Relaxed structures from a DFT study of benzotriazole adsorbed on bare α-MoO3(010)

They can include metastable forms and reference structures, such as a clean host or a free molecule. Learned potentials proposed many of the starting structures, and made any amorphous part.

A slab (C6H5Mo18N3O54), relaxed in r2SCAN+rVV10 with the first 27 atoms held:
86
Lattice="11.0355 0 0 0 11.7096 0 0 0 27" pbc="T T F"
O 2.753 3.767 5
O 6.432 3.767 5
O 10.111 3.767 5
O 2.753 7.671 5
O 6.432 7.671 5
O 10.111 7.671 5
O 2.753 11.574 5
O 6.432 11.574 5
O 10.111 11.574 5
Mo 2.754 3.602 6.657
Mo 6.432 3.602 6.657
Mo 10.111 3.602 6.657
Mo 2.754 7.505 6.657
Mo 6.432 7.505 6.657
Mo 10.111 7.505 6.657
Mo 2.754 11.409 6.657
Mo 6.432 11.409 6.657
Mo 10.111 11.409 6.657
O 2.754 1.868 6.876
O 6.432 1.868 6.876
O 10.111 1.868 6.876
O 2.754 5.771 6.876
O 6.432 5.771 6.876
O 10.111 5.771 6.876
O 2.754 9.674 6.876
O 6.432 9.674 6.876
O 10.111 9.674 6.876
O 0.915 3.901 7.192
O 4.593 3.898 7.194
O 8.271 3.9 7.192
O 0.914 7.806 7.195
O 4.593 7.804 7.191
O 8.272 7.804 7.191
O 0.916 11.704 7.196
O 4.593 11.705 7.201
O 8.27 11.704 7.194
O 2.755 3.895 9.026
O 6.431 3.893 9.03
O 10.111 3.895 9.024
O 2.757 7.804 9.019
O 6.431 7.804 9.022
O 10.11 7.802 9.032
O 2.749 11.704 9.04
O 10.113 11.705 9.017
O 6.434 11.703 9.056
O 0.915 2.027 9.312
O 8.272 2.021 9.328
O 0.916 5.926 9.331
O 4.593 5.928 9.338
O 8.27 5.926 9.338
O 4.591 2.019 9.35
O 0.913 9.841 9.374
O 4.591 9.835 9.352
O 8.275 9.839 9.366
Mo 0.91 0.297 9.559
Mo 4.591 0.285 9.579
Mo 8.277 0.289 9.574
Mo 0.915 4.195 9.556
Mo 4.593 4.194 9.565
Mo 8.272 4.192 9.561
Mo 0.916 8.098 9.561
Mo 4.593 8.097 9.565
Mo 8.27 8.098 9.569
O 4.571 0.128 11.239
O 0.871 0.178 11.227
O 8.331 0.159 11.236
O 0.914 4.022 11.215
O 4.588 4.033 11.224
O 8.278 4.022 11.219
O 0.938 7.896 11.212
O 4.599 7.922 11.222
O 8.248 7.909 11.22
H 10.307 11.298 13.019
H 2.261 10.873 13.194
N 10.415 10.353 13.349
C 1.878 9.908 13.502
C 0.511 9.644 13.6
N 9.308 9.606 13.596
C 2.725 8.864 13.827
H 3.796 9.017 13.764
C 0.016 8.396 14.021
N 9.678 8.438 13.999
C 2.241 7.607 14.241
C 0.887 7.357 14.351
H 2.953 6.828 14.482
H 0.505 6.396 14.671

A slab (C6H5Mo18N3O54), relaxed in r2SCAN+rVV10 with the first 27 atoms held:
86
Lattice="11.0355 0 0 0 11.7096 0 0 0 27" pbc="T T F"
O 2.753 3.767 5
O 6.432 3.767 5
O 10.111 3.767 5
O 2.753 7.671 5
O 6.432 7.671 5
O 10.111 7.671 5
O 2.753 11.574 5
O 6.432 11.574 5
O 10.111 11.574 5
Mo 2.754 3.602 6.657
Mo 6.432 3.602 6.657
Mo 10.111 3.602 6.657
Mo 2.754 7.505 6.657
Mo 6.432 7.505 6.657
Mo 10.111 7.505 6.657
Mo 2.754 11.409 6.657
Mo 6.432 11.409 6.657
Mo 10.111 11.409 6.657
O 2.754 1.868 6.876
O 6.432 1.868 6.876
O 10.111 1.868 6.876
O 2.754 5.771 6.876
O 6.432 5.771 6.876
O 10.111 5.771 6.876
O 2.754 9.674 6.876
O 6.432 9.674 6.876
O 10.111 9.674 6.876
O 0.913 0 7.199
O 0.915 3.897 7.195
O 4.592 3.898 7.191
O 8.271 3.899 7.191
O 0.914 7.803 7.19
O 4.593 7.804 7.191
O 8.271 7.804 7.194
O 4.595 11.707 7.196
O 8.271 11.705 7.198
O 2.753 3.898 9.04
O 6.433 3.895 9.025
O 10.108 3.896 9.021
O 2.754 7.799 9.03
O 6.434 7.803 9.032
O 10.109 7.801 9.029
O 2.754 11.704 9.007
O 10.114 11.702 9.032
O 6.431 11.704 9.052
O 8.274 2.022 9.346
O 0.912 5.94 9.332
O 4.594 5.935 9.338
O 8.272 5.931 9.339
O 0.915 9.825 9.316
O 4.591 9.83 9.335
O 0.914 2.018 9.373
O 4.591 2.023 9.36
O 8.273 9.834 9.351
Mo 0.919 0.281 9.552
Mo 4.588 0.287 9.568
Mo 8.274 0.289 9.575
Mo 0.911 4.203 9.56
Mo 4.594 4.199 9.572
Mo 8.27 4.196 9.565
Mo 0.915 8.093 9.563
Mo 4.593 8.095 9.568
Mo 8.272 8.097 9.568
O 0.961 0.066 11.211
O 4.531 0.105 11.226
O 8.296 0.134 11.235
O 4.617 4.049 11.227
O 8.26 4.035 11.223
O 0.879 4.052 11.217
O 4.59 7.944 11.226
O 8.276 7.93 11.226
O 0.914 7.952 11.224
H 2.53 0.608 13.077
H 10.562 0.937 13.208
N 2.386 1.553 13.391
C 10.909 1.918 13.504
C 1.23 2.228 13.618
N 3.465 2.341 13.637
H 8.959 2.751 13.722
C 10.023 2.939 13.799
C 1.677 3.497 14.026
N 3.052 3.502 14.018
C 10.46 4.217 14.202
C 0.768 4.513 14.329
H 9.719 4.976 14.419
H 1.114 5.49 14.639

A slab (C6H5Mo18N3O54), relaxed in r2SCAN+rVV10 with the first 27 atoms held:
86
Lattice="11.0355 0 0 0 11.7096 0 0 0 27" pbc="T T F"
O 2.753 3.767 5
O 6.432 3.767 5
O 10.111 3.767 5
O 2.753 7.671 5
O 6.432 7.671 5
O 10.111 7.671 5
O 2.753 11.574 5
O 6.432 11.574 5
O 10.111 11.574 5
Mo 2.754 3.602 6.657
Mo 6.432 3.602 6.657
Mo 10.111 3.602 6.657
Mo 2.754 7.505 6.657
Mo 6.432 7.505 6.657
Mo 10.111 7.505 6.657
Mo 2.754 11.409 6.657
Mo 6.432 11.409 6.657
Mo 10.111 11.409 6.657
O 2.754 1.868 6.876
O 6.432 1.868 6.876
O 10.111 1.868 6.876
O 2.754 5.771 6.876
O 6.432 5.771 6.876
O 10.111 5.771 6.876
O 2.754 9.674 6.876
O 6.432 9.674 6.876
O 10.111 9.674 6.876
O 8.271 0 7.194
O 0.915 3.898 7.201
O 4.59 3.897 7.194
O 8.273 3.898 7.195
O 0.915 7.801 7.194
O 4.593 7.803 7.193
O 8.272 7.804 7.191
O 0.914 11.707 7.191
O 4.594 11.708 7.192
O 6.433 3.898 9.012
O 10.104 3.897 9.041
O 2.752 7.796 9.03
O 6.432 7.799 9.023
O 10.112 7.799 9.025
O 2.751 11.708 9.023
O 6.432 11.706 9.034
O 10.113 11.708 9.02
O 2.755 3.896 9.058
O 0.913 5.923 9.35
O 4.593 5.924 9.329
O 8.272 5.931 9.308
O 0.914 9.831 9.339
O 4.591 9.829 9.337
O 8.273 9.831 9.334
O 0.912 2.029 9.352
O 4.596 2.033 9.367
O 8.27 2.035 9.372
Mo 0.914 0.29 9.566
Mo 4.591 0.29 9.57
Mo 8.273 0.293 9.563
Mo 0.911 4.188 9.58
Mo 4.597 4.192 9.574
Mo 8.265 4.202 9.556
Mo 0.914 8.097 9.564
Mo 4.593 8.096 9.561
Mo 8.272 8.099 9.556
O 0.918 0.118 11.223
O 4.567 0.101 11.22
O 8.297 0.096 11.215
O 0.891 4.032 11.24
O 4.658 4.061 11.237
O 8.213 4.085 11.224
O 0.909 7.935 11.223
O 4.599 7.926 11.218
O 8.271 7.923 11.214
H 6.541 3.476 13
H 9.546 3.172 13.203
N 6.686 2.54 13.341
C 9.199 2.196 13.513
N 5.609 1.751 13.588
C 7.843 1.879 13.605
C 10.086 1.188 13.85
H 0.114 1.383 13.791
N 6.023 0.602 14.004
C 7.396 0.616 14.035
C 9.649 11.627 14.273
C 8.306 11.324 14.379
H 10.391 10.879 14.523
H 7.96 10.352 14.705

A slab (C6H5Mo18N3O54), relaxed in r2SCAN+rVV10 with the first 27 atoms held:
86
Lattice="11.0355 0 0 0 11.7096 0 0 0 27" pbc="T T F"
O 2.753 3.767 5
O 6.432 3.767 5
O 10.111 3.767 5
O 2.753 7.671 5
O 6.432 7.671 5
O 10.111 7.671 5
O 2.753 11.574 5
O 6.432 11.574 5
O 10.111 11.574 5
Mo 2.754 3.602 6.657
Mo 6.432 3.602 6.657
Mo 10.111 3.602 6.657
Mo 2.754 7.505 6.657
Mo 6.432 7.505 6.657
Mo 10.111 7.505 6.657
Mo 2.754 11.409 6.657
Mo 6.432 11.409 6.657
Mo 10.111 11.409 6.657
O 2.754 1.868 6.876
O 6.432 1.868 6.876
O 10.111 1.868 6.876
O 2.754 5.771 6.876
O 6.432 5.771 6.876
O 10.111 5.771 6.876
O 2.754 9.674 6.876
O 6.432 9.674 6.876
O 10.111 9.674 6.876
O 0.914 0 7.195
O 0.916 3.897 7.195
O 4.593 3.898 7.201
O 8.27 3.897 7.194
O 0.915 7.804 7.191
O 4.593 7.801 7.194
O 8.271 7.802 7.193
O 4.593 11.708 7.191
O 8.273 11.707 7.191
O 2.749 3.897 9.04
O 10.113 3.898 9.016
O 2.755 7.798 9.025
O 6.431 7.796 9.03
O 10.111 7.799 9.024
O 2.757 11.708 9.019
O 6.431 11.707 9.022
O 10.111 11.706 9.034
O 6.434 3.896 9.056
O 0.915 5.931 9.309
O 8.272 5.924 9.331
O 0.916 9.83 9.332
O 4.593 9.831 9.337
O 8.27 9.829 9.338
O 0.914 2.035 9.374
O 4.591 2.028 9.354
O 8.275 2.032 9.364
O 4.592 5.923 9.35
Mo 0.917 0.292 9.561
Mo 4.594 0.29 9.565
Mo 8.27 0.29 9.57
Mo 0.91 4.202 9.557
Mo 4.591 4.188 9.58
Mo 8.277 4.191 9.574
Mo 0.915 8.098 9.556
Mo 4.593 8.097 9.564
Mo 8.272 8.095 9.561
O 0.944 0.091 11.213
O 4.602 0.113 11.221
O 8.248 0.105 11.221
O 4.572 4.032 11.24
O 0.869 4.085 11.225
O 8.332 4.057 11.236
O 0.914 7.924 11.214
O 4.588 7.937 11.223
O 8.277 7.925 11.219
H 10.335 3.47 13.025
H 2.303 3.158 13.184
N 10.48 2.531 13.356
C 1.959 2.181 13.493
N 9.404 1.741 13.605
C 0.603 1.866 13.602
H 3.911 1.361 13.738
C 2.847 1.168 13.81
C 0.159 0.6 14.027
N 9.82 0.588 14.007
C 2.413 11.604 14.229
C 1.071 11.304 14.351
H 3.156 10.852 14.462
H 0.727 10.329 14.672
